Relaxed structures: β-Al0.75In0.5Ga0.75O3/β-Al1.5In0.25Ga0.25O3 on β-Ga2O3(001)

Each layer is strained to the substrate's lattice, and an alloy is one ordered cell. In a superlattice, the layers' middles were held while the interfaces relaxed.

A superlattice of the two layers (Al23Ga10In7O60), relaxed in r2SCAN:
100
Lattice="12.254 0 0 0 3.039 0 5.689 0 28.2858" pbc="T T T"
O 8.029 1.52 0.535
O 1.725 0 0.619
Ga 4.641 1.52 1.042
Al 10.955 0 1.268
O 5.587 0 1.468
O 11.839 1.52 1.482
Al 1.407 1.52 1.745
In 7.698 0 1.903
O 3.269 1.52 2.291
O 9.751 0 2.62
O 1.224 0 3.112
O 7.702 1.52 3.454
In 3.268 0 3.836
Al 9.534 1.52 4.079
O 5.337 0 4.314
O 11.339 1.52 4.313
Ga 12.312 0 4.596
Ga 6.308 1.52 4.658
O 9.261 0 5.21
O 2.774 1.52 5.185
O 12.661 0 6.412
O 6.864 1.52 6.362
Ga 3.349 1.52 6.891
Al 9.622 0 6.98
O 4.331 0 7.232
O 10.51 1.52 7.211
Al 12.33 1.52 7.512
In 6.426 0 7.703
O 1.964 1.52 8.101
O 8.471 0 8.403
O 12.164 0 8.881
O 6.408 1.52 9.241
In 1.953 0 9.625
Al 8.249 1.52 9.853
O 4.038 0 10.079
O 10.047 1.52 10.097
Ga 11.028 0 10.4
Ga 5.003 1.52 10.427
O 7.984 0 10.996
O 13.68 1.52 10.971
O 5.598 1.52 12.116
O 11.391 0 12.24
Ga 14.215 1.52 12.711
Al 8.356 0 12.753
O 2.994 0 12.924
O 9.254 1.52 13.031
In 5.085 0 13.428
Al 11.091 1.52 13.359
O 12.912 1.52 14.039
O 7.167 0 14.153
O 10.967 0 14.786
O 5.011 1.52 14.953
Al 12.791 0 15.398
Al 6.97 1.52 15.549
O 14.692 0 15.623
O 8.822 1.52 15.827
Ga 3.435 1.52 15.964
Al 9.7 0 16.087
O 12.564 1.52 16.535
O 6.713 0 16.677
O 4.086 1.52 17.641
O 10.108 0 17.821
Al 12.939 1.52 18.266
Al 7.097 0 18.414
O 13.838 0 18.531
O 7.996 1.52 18.683
In 15.983 0 18.988
Al 9.839 1.52 18.96
O 11.666 1.52 19.555
O 5.837 0 19.725
O 9.696 0 20.365
O 15.952 1.52 20.51
Al 11.52 0 20.944
Al 5.644 1.52 21.116
O 13.399 0 21.208
O 7.511 1.52 21.385
Ga 14.387 1.52 21.529
Al 8.399 0 21.64
O 11.275 1.52 22.07
O 5.388 0 22.231
O 15.053 1.52 23.196
O 8.795 0 23.369
Al 11.614 1.52 23.805
Al 5.77 0 23.963
O 12.505 0 24.08
O 6.667 1.52 24.215
In 14.658 0 24.537
Al 8.502 1.52 24.495
O 10.34 1.52 25.085
O 16.757 0 25.267
O 8.365 0 25.896
O 14.618 1.52 26.072
Al 10.209 0 26.441
Al 16.555 1.52 26.683
O 12.085 0 26.791
O 6.169 1.52 26.914
Ga 13.082 1.52 27.136
Al 7.055 0 27.174
O 9.953 1.52 27.552
O 16.289 0 27.796
